Relaxed structures from a DFT study of the bcc Mo(110) / 29 O atoms per nm² / hcp Ru(0001) junction

They can include metastable forms and reference structures, such as a clean host or a free molecule. Learned potentials proposed many of the starting structures, and made any amorphous part.

One of the parted halves (O2Ru76), relaxed in r2SCAN with the first 30 atoms held:
78
Lattice="8.1495 0 0 1.4341 11.8579 0 0 0 39" pbc="T T F"
Ru 0.333 1.227 29.099
Ru 3.049 1.227 29.099
Ru 5.766 1.227 29.099
Ru 1.706 3.598 29.099
Ru 4.423 3.598 29.099
Ru 7.139 3.598 29.099
Ru 3.079 5.97 29.099
Ru 5.796 5.97 29.099
Ru 8.512 5.97 29.099
Ru 1.736 8.342 29.099
Ru 4.453 8.342 29.099
Ru 7.169 8.342 29.099
Ru 3.11 10.713 29.099
Ru 5.826 10.713 29.099
Ru 8.543 10.713 29.099
Ru 1.694 2.02 31.221
Ru 4.41 2.02 31.221
Ru 7.127 2.02 31.221
Ru 3.067 4.392 31.221
Ru 5.783 4.392 31.221
Ru 8.5 4.392 31.221
Ru 1.724 6.763 31.221
Ru 4.44 6.763 31.221
Ru 7.157 6.763 31.221
Ru 3.097 9.135 31.221
Ru 5.814 9.135 31.221
Ru 8.53 9.135 31.221
Ru 1.754 11.507 31.221
Ru 4.471 11.507 31.221
Ru 7.187 11.507 31.221
Ru 7.064 8.529 21.08
O 8.627 5.931 21.568
O 0.333 1.249 21.658
Ru 1.78 2.09 22.731
Ru 7.049 2.093 22.743
Ru 7.118 6.683 22.692
Ru 1.829 6.811 22.719
Ru 8.617 9.249 22.739
Ru 1.762 11.432 22.735
Ru 4.397 1.999 22.799
Ru 3.119 4.336 22.811
Ru 5.749 4.352 22.81
Ru 8.515 4.373 22.764
Ru 4.448 6.786 22.781
Ru 3.067 9.118 22.794
Ru 5.646 9.231 22.757
Ru 4.516 11.497 22.827
Ru 7.133 11.488 22.807
Ru 3.035 1.241 24.838
Ru 5.781 1.234 24.823
Ru 1.702 3.582 24.813
Ru 7.144 3.583 24.825
Ru 3.077 5.978 24.814
Ru 5.806 5.983 24.822
Ru 1.723 8.319 24.834
Ru 7.155 8.319 24.81
Ru 3.095 10.716 24.85
Ru 8.552 10.727 24.833
Ru 0.336 1.23 24.899
Ru 4.422 3.586 24.858
Ru 8.521 5.965 24.883
Ru 4.443 8.326 24.859
Ru 5.83 10.718 24.862
Ru 1.691 2.026 26.98
Ru 4.411 2.016 26.973
Ru 7.128 2.025 26.982
Ru 3.065 4.388 26.991
Ru 5.784 4.391 26.985
Ru 8.501 4.396 26.993
Ru 1.721 6.762 26.989
Ru 4.442 6.756 26.983
Ru 7.155 6.763 26.966
Ru 3.089 9.135 26.968
Ru 5.812 9.134 26.964
Ru 8.526 9.14 26.97
Ru 1.749 11.505 26.979
Ru 4.469 11.503 26.993
Ru 7.184 11.501 27.002

One of the parted halves (Mo84O25), relaxed in r2SCAN with the first 28 atoms held:
109
Lattice="8.1495 0 0 1.4341 11.8579 0 0 0 39" pbc="T T F"
Mo 1.506 0.423 6.5
Mo 4.519 1.27 6.5
Mo 7.532 2.117 6.5
Mo 2.396 2.964 6.5
Mo 5.409 3.811 6.5
Mo 8.422 4.658 6.5
Mo 3.285 5.505 6.5
Mo 6.298 6.352 6.5
Mo 1.162 7.199 6.5
Mo 4.175 8.046 6.5
Mo 7.188 8.893 6.5
Mo 2.051 9.74 6.5
Mo 5.064 10.587 6.5
Mo 8.077 11.434 6.5
Mo 0 0 8.745
Mo 3.013 0.847 8.745
Mo 6.026 1.694 8.745
Mo 0.889 2.541 8.745
Mo 3.902 3.388 8.745
Mo 6.915 4.235 8.745
Mo 1.779 5.082 8.745
Mo 4.792 5.929 8.745
Mo 7.805 6.776 8.745
Mo 2.668 7.623 8.745
Mo 5.681 8.47 8.745
Mo 8.694 9.317 8.745
Mo 3.558 10.164 8.745
Mo 6.571 11.011 8.745
Mo 2.038 9.756 10.944
Mo 1.496 0.438 11.003
Mo 4.513 1.268 10.979
Mo 7.535 2.118 11.009
Mo 2.397 2.973 11.005
Mo 5.427 3.794 10.967
Mo 8.449 4.647 11.001
Mo 3.308 5.5 10.989
Mo 6.324 6.347 10.981
Mo 1.174 7.191 11.01
Mo 4.177 8.052 10.987
Mo 7.18 8.881 10.996
Mo 5.056 10.593 10.984
Mo 8.074 11.435 10.978
Mo 4.846 5.835 13.132
Mo 6.028 1.677 13.226
Mo 3.908 3.337 13.193
Mo 6.886 4.21 13.237
Mo 2.653 7.723 13.189
Mo 5.638 8.492 13.233
Mo 8.648 9.281 13.219
Mo 3.507 10.158 13.206
Mo 6.538 11.024 13.193
Mo 9.571 11.828 13.226
Mo 2.972 0.864 13.256
Mo 0.899 2.592 13.341
Mo 1.808 5.088 13.349
Mo 7.775 6.674 13.264
O 3.376 6.284 14.4
O 7.456 6.574 15.253
O 5.472 8.407 15.29
Mo 4.481 1.328 15.43
Mo 7.441 2.182 15.389
Mo 7.501 8.503 15.448
Mo 5.019 10.576 15.429
Mo 8.121 11.368 15.394
Mo 1.54 0.323 15.488
Mo 5.151 3.791 15.53
Mo 2.192 9.448 15.452
Mo 2.249 3.168 15.664
Mo 8.214 4.806 15.861
Mo 2.412 6.343 16.077
O 3.544 4.649 16.277
O 1.058 7.973 16.367
O 6.923 10.115 16.451
O 7.849 0.567 16.704
Mo 4.438 8.326 17.048
Mo 0.767 2.112 17.629
Mo 5.992 1.306 17.674
Mo 3.355 0.744 17.782
Mo 6.52 3.989 17.812
O 7.788 5.621 17.832
O 5.356 5.703 17.841
Mo 3.112 10.456 17.8
O 2.186 6.197 18.077
Mo 5.951 10.365 18.199
Mo 1.901 8.278 18.314
Mo 1.23 4.483 18.428
Mo 6.532 7.141 18.536
O 7.666 11.354 18.57
O 8.048 8.131 18.746
O 1.378 0.511 18.855
Mo 3.947 6.789 18.894
O 1.563 10.19 18.977
O 3.143 3.96 19.329
Mo 4.827 2.873 19.533
Mo 1.913 2.417 19.801
O 6.194 4.32 19.833
Mo 4.356 9.157 19.894
O 3.546 1.239 19.958
Mo 7.416 2.719 20.037
Mo 5.408 0.392 20.099
O 5.478 7.441 20.124
O 2.725 7.921 20.102
O 5.896 10.39 20.178
O 0.758 3.986 20.342
Mo 1.782 11.492 20.433
O 3.21 10.468 20.932
O 0.603 1.471 21.079
O 5.838 2.08 21.082
O 8.328 11.335 21.186

One of the parted halves (O3Ru76), relaxed in r2SCAN with the first 30 atoms held:
79
Lattice="8.1495 0 0 1.4341 11.8579 0 0 0 39" pbc="T T F"
Ru 0.333 1.227 29.099
Ru 3.049 1.227 29.099
Ru 5.766 1.227 29.099
Ru 1.706 3.598 29.099
Ru 4.423 3.598 29.099
Ru 7.139 3.598 29.099
Ru 3.079 5.97 29.099
Ru 5.796 5.97 29.099
Ru 8.512 5.97 29.099
Ru 1.736 8.342 29.099
Ru 4.453 8.342 29.099
Ru 7.169 8.342 29.099
Ru 3.11 10.713 29.099
Ru 5.826 10.713 29.099
Ru 8.543 10.713 29.099
Ru 1.694 2.02 31.221
Ru 4.41 2.02 31.221
Ru 7.127 2.02 31.221
Ru 3.067 4.392 31.221
Ru 5.783 4.392 31.221
Ru 8.5 4.392 31.221
Ru 1.724 6.763 31.221
Ru 4.44 6.763 31.221
Ru 7.157 6.763 31.221
Ru 3.097 9.135 31.221
Ru 5.814 9.135 31.221
Ru 8.53 9.135 31.221
Ru 1.754 11.507 31.221
Ru 4.471 11.507 31.221
Ru 7.187 11.507 31.221
Ru 7.153 8.299 21.116
O 4.395 0.434 21.386
O 3.075 7.576 21.401
O 0.318 1.248 21.667
Ru 4.367 1.939 22.733
Ru 1.738 2.095 22.749
Ru 1.781 6.762 22.71
Ru 4.391 6.806 22.733
Ru 3.084 9.128 22.738
Ru 1.747 11.416 22.734
Ru 7.057 2.1 22.751
Ru 3.058 4.303 22.804
Ru 5.807 4.38 22.809
Ru 8.53 4.483 22.815
Ru 7.132 6.591 22.759
Ru 5.735 9.171 22.759
Ru 8.602 9.231 22.753
Ru 4.558 11.48 22.774
Ru 7.114 11.534 22.772
Ru 3.036 1.234 24.839
Ru 5.776 1.252 24.83
Ru 1.715 3.593 24.832
Ru 7.138 3.593 24.838
Ru 3.076 5.962 24.82
Ru 1.733 8.343 24.848
Ru 7.17 8.329 24.822
Ru 8.574 10.729 24.848
Ru 0.325 1.216 24.872
Ru 4.422 3.606 24.866
Ru 5.8 5.966 24.862
Ru 8.507 5.974 24.868
Ru 4.454 8.342 24.853
Ru 3.089 10.732 24.856
Ru 5.824 10.707 24.863
Ru 1.685 2.017 26.982
Ru 4.411 2.023 26.963
Ru 7.131 2.021 26.986
Ru 3.065 4.388 26.984
Ru 5.783 4.388 26.98
Ru 8.503 4.4 26.992
Ru 1.722 6.765 26.978
Ru 4.439 6.765 26.979
Ru 7.156 6.768 26.984
Ru 3.097 9.144 26.958
Ru 5.813 9.134 26.971
Ru 8.527 9.137 26.966
Ru 1.751 11.51 26.993
Ru 4.472 11.501 26.987
Ru 7.187 11.505 26.993
